Relaxed surfaces of Al2ScGaO6 (P21/m)

Miller indices refer to the conventional cell with roughly a = 12.3 Å, b = 3.0 Å, c = 5.8 Å, beta = 102.9°. A slab's termination, or an adsorbate's site, needn't be the most stable one. Unless it was free, the lattice is the bulk crystal's, which may come from another functional.

A (100) slab (4 Al, 2 Ga, 12 O and 2 Sc atoms), relaxed in r2SCAN:
20
Lattice="3.0537 0 0 0 5.7805 0 0 0 25.104" pbc="T T F"
O 0.763 1.027 7.492
O 0.763 3.561 7.525
Ga 2.29 2.288 7.754
Al 0.763 5.191 8.28
O 2.29 5.21 9.209
O 2.29 2.258 9.67
Al 0.763 2.316 10.576
Sc 2.29 5.167 11.327
O 0.763 3.852 11.393
O 0.763 0.864 11.579
O 2.29 5.361 13.525
O 2.29 2.373 13.711
Sc 0.763 1.059 13.777
Al 2.29 3.909 14.528
O 0.763 3.967 15.434
O 0.763 1.015 15.894
Al 2.29 1.034 16.824
Ga 0.763 3.937 17.35
O 2.29 2.664 17.579
O 2.29 5.198 17.612

A (100) slab with F added as an adsorbate (8 Al, 1 F, 4 Ga, 24 O and 4 Sc atoms, net moment 1 μB), relaxed in r2SCAN with the first 26 atoms held:
41
Lattice="-6.1074 0 0 -3.0537 -5.7805 0 0 0 25.104" pbc="T T F"
O -8.398 -4.753 6.242
O -5.344 -4.753 6.242
O -5.344 -2.22 6.275
O -2.29 -2.22 6.275
Ga -6.871 -3.493 6.504
Ga -3.817 -3.493 6.504
Al -5.344 -0.59 7.03
Al -2.29 -0.59 7.03
O -3.817 -0.571 7.959
O -0.763 -0.571 7.959
O -6.871 -3.523 8.42
O -3.817 -3.523 8.42
Al -5.344 -3.465 9.326
Al -2.29 -3.465 9.326
O -5.344 -1.928 10.143
O -2.29 -1.928 10.143
Sc -3.817 -0.614 10.077
Sc -0.763 -0.614 10.077
O -8.398 -4.916 10.329
O -5.344 -4.916 10.329
O -3.817 -0.42 12.275
O -0.763 -0.42 12.275
Sc -8.398 -4.722 12.527
Sc -5.344 -4.722 12.527
O -6.871 -3.407 12.461
O -3.817 -3.407 12.461
Al -6.87 -1.869 13.271
Al -3.818 -1.869 13.27
O -5.344 -1.825 14.145
O -2.29 -1.757 14.147
O -8.396 -4.779 14.614
O -5.344 -4.774 14.849
Al -7.052 -4.756 15.841
Al -3.635 -4.755 15.837
Ga -2.289 -1.872 16.063
Ga -5.343 -1.822 16.059
O -6.801 -3.058 16.24
O -3.883 -3.057 16.236
O -3.75 -0.655 16.32
O -0.827 -0.655 16.316
F -8.397 -4.724 17.115

A (100) slab with F added as an adsorbate (8 Al, 1 F, 4 Ga, 24 O and 4 Sc atoms, net moment 1 μB), relaxed in r2SCAN with the first 26 atoms held:
41
Lattice="-6.1074 0 0 -3.0537 -5.7805 0 0 0 25.104" pbc="T T F"
O -8.398 -4.753 6.242
O -5.344 -4.753 6.242
O -5.344 -2.22 6.275
O -2.29 -2.22 6.275
Ga -6.871 -3.493 6.504
Ga -3.817 -3.493 6.504
Al -5.344 -0.59 7.03
Al -2.29 -0.59 7.03
O -3.817 -0.571 7.959
O -0.763 -0.571 7.959
O -6.871 -3.523 8.42
O -3.817 -3.523 8.42
Al -5.344 -3.465 9.326
Al -2.29 -3.465 9.326
O -5.344 -1.928 10.143
O -2.29 -1.928 10.143
Sc -3.817 -0.614 10.077
Sc -0.763 -0.614 10.077
O -8.398 -4.916 10.329
O -5.344 -4.916 10.329
O -3.817 -0.42 12.275
O -0.763 -0.42 12.275
Sc -8.398 -4.722 12.527
Sc -5.344 -4.722 12.527
O -6.871 -3.407 12.461
O -3.817 -3.407 12.461
Al -6.88 -1.872 13.262
Al -3.824 -1.871 13.265
O -5.355 -1.812 14.153
O -2.295 -1.802 14.168
O -5.339 -4.769 14.635
O -8.36 -4.762 14.689
Al -3.816 -4.724 15.579
Al -6.812 -4.762 15.669
O -6.919 -2.983 16.141
Ga -5.34 -1.801 16.052
Ga -2.379 -1.752 16.075
O -3.804 -3.09 16.292
O -3.89 -0.638 16.306
O -0.792 -0.573 16.352
F -6.037 -4.401 17.309

A (100) slab with F added as an adsorbate (8 Al, 1 F, 4 Ga, 24 O and 4 Sc atoms, net moment 1 μB), relaxed in r2SCAN with the first 26 atoms held:
41
Lattice="-6.1074 0 0 -3.0537 -5.7805 0 0 0 25.104" pbc="T T F"
O -8.398 -4.753 6.242
O -5.344 -4.753 6.242
O -5.344 -2.22 6.275
O -2.29 -2.22 6.275
Ga -6.871 -3.493 6.504
Ga -3.817 -3.493 6.504
Al -5.344 -0.59 7.03
Al -2.29 -0.59 7.03
O -3.817 -0.571 7.959
O -0.763 -0.571 7.959
O -6.871 -3.523 8.42
O -3.817 -3.523 8.42
Al -5.344 -3.465 9.326
Al -2.29 -3.465 9.326
O -5.344 -1.928 10.143
O -2.29 -1.928 10.143
Sc -3.817 -0.614 10.077
Sc -0.763 -0.614 10.077
O -8.398 -4.916 10.329
O -5.344 -4.916 10.329
O -3.817 -0.42 12.275
O -0.763 -0.42 12.275
Sc -8.398 -4.722 12.527
Sc -5.344 -4.722 12.527
O -6.871 -3.407 12.461
O -3.817 -3.407 12.461
Al -6.884 -1.868 13.297
Al -3.8 -1.876 13.294
O -5.342 -1.8 14.176
O -2.288 -1.812 14.239
O -8.392 -4.76 14.639
O -5.361 -4.783 14.63
Al -6.877 -4.824 15.537
Al -3.822 -4.731 15.558
Ga -5.302 -1.777 16.091
O -6.689 -3.184 16.25
O -3.856 -3.09 16.231
Ga -2.333 -1.789 16.239
O -0.734 -0.581 16.292
O -3.834 -0.556 16.418
F -1.787 -2.501 17.871

A (100) slab (8 Al, 4 Ga, 24 O and 4 Sc atoms), relaxed in HSE06+D4 with the first 26 atoms held:
40
Lattice="-6.1074 0 0 -3.0537 -5.7805 0 0 0 25.104" pbc="T T F"
O -8.398 -4.753 6.242
O -5.344 -4.753 6.242
O -5.344 -2.22 6.275
O -2.29 -2.22 6.275
Ga -6.871 -3.493 6.504
Ga -3.817 -3.493 6.504
Al -5.344 -0.59 7.03
Al -2.29 -0.59 7.03
O -3.817 -0.571 7.959
O -0.763 -0.571 7.959
O -6.871 -3.523 8.42
O -3.817 -3.523 8.42
Al -5.344 -3.465 9.326
Al -2.29 -3.465 9.326
O -5.344 -1.928 10.143
O -2.29 -1.928 10.143
Sc -3.817 -0.614 10.077
Sc -0.763 -0.614 10.077
O -8.398 -4.916 10.329
O -5.344 -4.916 10.329
O -3.817 -0.42 12.275
O -0.763 -0.42 12.275
Sc -8.398 -4.722 12.527
Sc -5.344 -4.722 12.527
O -6.871 -3.407 12.461
O -3.817 -3.407 12.461
Al -6.871 -1.874 13.262
Al -3.817 -1.874 13.262
O -5.344 -1.813 14.156
O -2.29 -1.813 14.156
O -8.398 -4.766 14.625
O -5.344 -4.766 14.625
Al -6.871 -4.746 15.547
Al -3.817 -4.746 15.547
Ga -5.344 -1.842 16.06
Ga -2.29 -1.842 16.06
O -6.871 -3.114 16.29
O -3.817 -3.114 16.29
O -3.817 -0.584 16.324
O -0.763 -0.584 16.324

A (100) slab with F added as an adsorbate (8 Al, 1 F, 4 Ga, 24 O and 4 Sc atoms, net moment 1 μB), relaxed in HSE06+D4 with the first 26 atoms held:
41
Lattice="-6.1074 0 0 -3.0537 -5.7805 0 0 0 25.104" pbc="T T F"
O -8.398 -4.753 6.242
O -5.344 -4.753 6.242
O -5.344 -2.22 6.275
O -2.29 -2.22 6.275
Ga -6.871 -3.493 6.504
Ga -3.817 -3.493 6.504
Al -5.344 -0.59 7.03
Al -2.29 -0.59 7.03
O -3.817 -0.571 7.959
O -0.763 -0.571 7.959
O -6.871 -3.523 8.42
O -3.817 -3.523 8.42
Al -5.344 -3.465 9.326
Al -2.29 -3.465 9.326
O -5.344 -1.928 10.143
O -2.29 -1.928 10.143
Sc -3.817 -0.614 10.077
Sc -0.763 -0.614 10.077
O -8.398 -4.916 10.329
O -5.344 -4.916 10.329
O -3.817 -0.42 12.275
O -0.763 -0.42 12.275
Sc -8.398 -4.722 12.527
Sc -5.344 -4.722 12.527
O -6.871 -3.407 12.461
O -3.817 -3.407 12.461
Al -6.87 -1.87 13.258
Al -3.818 -1.87 13.258
O -5.344 -1.83 14.12
O -2.29 -1.745 14.119
O -8.398 -4.781 14.601
O -5.344 -4.776 14.823
Al -7.071 -4.755 15.832
Al -3.618 -4.755 15.831
Ga -2.29 -1.869 16.028
Ga -5.344 -1.825 16.026
O -6.806 -3.057 16.197
O -3.881 -3.057 16.196
O -3.755 -0.655 16.278
O -0.826 -0.655 16.277
F -8.398 -4.724 17.114
